Relaxed structures: InCr4NiSe8

One point defect at a time was put into InCr4NiSe8: Cr vacancy; Se vacancy (next to 3 Cr and 1 Ni); In interstitial. The perfect cell has 28 atoms. Its lattice was held, and the atoms relaxed.

A neutral Cr vacancy in InCr4NiSe8 (F-43m), 28-atom cell, spin-polarized, relaxed in PBEsol (doubtful):
27
Lattice="5.2089 0 5.2089 5.2089 0 -5.2089 0 10.4178 0" pbc="T T T"
Se 4.184 4.053 -4.086
Cr 3.895 6.528 -3.868
Se 3.864 9.045 -3.864
Cr 6.53 1.403 -1.409
Se 3.855 6.576 -1.354
Cr 3.84 9.101 -1.369
Cr 1.341 6.528 -1.314
Se 1.345 9.045 -1.345
Se 4.002 1.218 -1.207
Se 6.618 3.811 -1.209
Se 6.335 9.316 -1.122
Se 1.123 4.053 -1.025
Ni 0.008 0.01 0.008
Ni 5.238 5.164 0.029
Se 6.311 1.118 1.102
Se 4.087 9.316 1.126
Se 1.162 6.253 1.162
Cr 3.8 1.403 1.321
Se 1.379 1.226 1.379
Se 3.999 3.811 1.409
Se 6.591 6.551 1.382
Cr 6.578 9.053 1.369
In 7.688 2.792 2.479
In 2.533 7.846 2.533
Se 3.836 1.357 3.836
Cr 3.836 3.86 3.836
Se 4.045 6.358 4.045

A neutral Cr vacancy in InCr4NiSe8 (F-43m), 28-atom cell, spin-polarized, relaxed in r2SCAN (doubtful):
27
Lattice="5.3009 0 5.3009 5.3009 0 -5.3009 0 10.6018 0" pbc="T T T"
Se 4.24 4.094 -4.106
Cr 3.992 6.61 -3.938
Cr 6.603 1.4 -1.391
Se 3.905 6.738 -1.396
Cr 3.922 9.287 -1.379
Se 4.048 1.243 -1.253
Se 6.74 3.89 -1.282
Cr 1.363 6.61 -1.309
Se 6.456 9.453 -1.181
Se 1.195 4.094 -1.061
Ni 0.024 0.043 0.024
Ni 5.35 5.242 0.049
Se 6.443 1.152 1.142
Se 1.21 6.391 1.21
Se 4.119 9.453 1.155
Cr 3.91 1.4 1.302
Cr 6.644 9.228 1.343
Se 1.404 1.336 1.404
Se 4.019 3.89 1.439
Se 6.727 6.679 1.426
Se 9.188 9.179 1.374
In 7.816 2.84 2.515
In 2.591 7.966 2.591
Se 3.857 1.384 3.857
Se 6.675 9.179 3.887
Cr 3.971 3.943 3.971
Se 4.121 6.485 4.121

A neutral Se vacancy (next to 3 Cr and 1 Ni) in InCr4NiSe8 (F-43m), 28-atom cell, spin-polarized, relaxed in PBEsol (doubtful):
27
Lattice="5.2089 0 5.2089 5.2089 0 -5.2089 0 10.4178 0" pbc="T T T"
Se 3.861 9.028 -3.808
Cr 6.484 1.429 -1.378
Se 6.531 3.884 -1.374
Se 3.855 6.535 -1.354
Se 1.401 9.028 -1.348
Cr 3.879 9.02 -1.33
Se 4.035 1.124 -1.174
Se 6.383 9.331 -1.118
Ni 5.204 5.22 -0.005
Ni 0.354 10.058 0.354
Se 6.343 1.16 1.134
Se 9.257 4.047 1.069
Se 1.113 6.33 1.113
Se 4.091 9.331 1.174
Cr 3.831 1.429 1.275
Cr 1.338 3.859 1.338
Se 3.834 3.884 1.322
Se 6.548 6.573 1.339
Se 1.386 1.355 1.386
Cr 9.037 6.546 1.364
Cr 6.573 9.06 1.364
In 7.796 2.646 2.587
In 2.552 7.847 2.552
Cr 3.772 3.977 3.772
Cr 6.573 6.546 3.828
Se 6.277 4.047 4.048
Se 4.058 6.414 4.058

A neutral Se vacancy (next to 3 Cr and 1 Ni) in InCr4NiSe8 (F-43m), 28-atom cell, spin-polarized, relaxed in r2SCAN (doubtful):
27
Lattice="5.3009 0 5.3009 5.3009 0 -5.3009 0 10.6018 0" pbc="T T T"
Se 3.909 9.165 -3.899
Cr 6.609 1.419 -1.383
Se 6.711 3.916 -1.413
Se 3.891 6.701 -1.41
Se 1.402 9.165 -1.392
Cr 3.93 9.23 -1.371
Se 4.078 1.173 -1.223
Se 6.494 9.469 -1.174
Ni 5.283 5.296 -0.018
Ni 0.361 10.269 0.361
Se 9.413 4.104 1.133
Se 6.468 1.191 1.167
Se 1.156 6.466 1.156
Se 4.127 9.469 1.193
Cr 3.918 1.419 1.308
Se 1.42 1.416 1.42
Cr 1.358 3.936 1.358
Se 3.888 3.916 1.41
Se 6.679 6.7 1.378
Cr 9.214 6.661 1.36
Cr 6.663 9.246 1.362
In 7.927 2.672 2.626
In 2.605 7.984 2.605
Cr 3.889 4.053 3.889
Cr 6.661 6.661 3.913
Se 6.434 4.104 4.112
Se 4.112 6.548 4.112

A neutral In interstitial in InCr4NiSe8 (F-43m), 28-atom cell, spin-polarized, relaxed in PBEsol (doubtful):
{"group": "Pmm2", "cell": {"a": 7.367, "b": 7.367, "c": 10.418}, "sites": [["Cr", "2e", 0.2445, 0, 0.8733], ["Cr", "2f", 0.2542, 0.5, 0.3627], ["Cr", "2g", 0, 0.2493, 0.6313], ["Cr", "2h", 0.5, 0.2657, 0.1235], ["In", "1a", 0, 0, 0.2438], ["In", "2h", 0.5, 0.2723, 0.6449], ["Ni", "1b", 0, 0.5, 0.9976], ["Ni", "1c", 0.5, 0, 0.4987], ["Se", "2e", 0.222, 0, 0.6271], ["Se", "2e", 0.2857, 0, 0.1076], ["Se", "2f", 0.2241, 0.5, 0.6056], ["Se", "2f", 0.2568, 0.5, 0.1263], ["Se", "2g", 0, 0.2392, 0.8696], ["Se", "2g", 0, 0.2798, 0.3883], ["Se", "2h", 0.5, 0.2287, 0.8884], ["Se", "2h", 0.5, 0.262, 0.3596]]}

A neutral In interstitial in InCr4NiSe8 (F-43m), 28-atom cell, spin-polarized, relaxed in r2SCAN (doubtful):
{"group": "Pmm2", "cell": {"a": 7.497, "b": 7.497, "c": 10.602}, "sites": [["Cr", "2e", 0.2459, 0, 0.8736], ["Cr", "2f", 0.2551, 0.5, 0.3642], ["Cr", "2g", 0, 0.2489, 0.6288], ["Cr", "2h", 0.5, 0.2618, 0.1236], ["In", "1a", 0, 0, 0.2448], ["In", "2h", 0.5, 0.2694, 0.6437], ["Ni", "1b", 0, 0.5, 0.999], ["Ni", "1c", 0.5, 0, 0.5019], ["Se", "2e", 0.2262, 0, 0.6273], ["Se", "2e", 0.2808, 0, 0.1088], ["Se", "2f", 0.2322, 0.5, 0.6092], ["Se", "2f", 0.2619, 0.5, 0.1276], ["Se", "2g", 0, 0.2371, 0.8669], ["Se", "2g", 0, 0.2777, 0.3862], ["Se", "2h", 0.5, 0.2299, 0.8849], ["Se", "2h", 0.5, 0.2623, 0.3608]]}
